Relaxed surfaces of TaS2Tl3 (R3m)

Miller indices refer to the conventional cell with roughly a = 3.4 Å, c = 44.1 Å. A slab's termination, or an adsorbate's site, needn't be the most stable one. Unless it was free, the lattice is the bulk crystal's, which may come from another functional.

A (0001) slab (2 S, 1 Ta and 3 Tl atoms), relaxed in r2SCAN+rVV10 with the first 2 atoms held:
6
Lattice="3.3447 0 0 -1.6724 2.8966 0 0 0 26.7206" pbc="T T F"
Ta 1.672 0.966 11.866
S 0 0 13.403
Tl 0 0 7.487
S 0 0 10.319
Tl 0 0 16.274
Tl 1.672 0.966 19.238
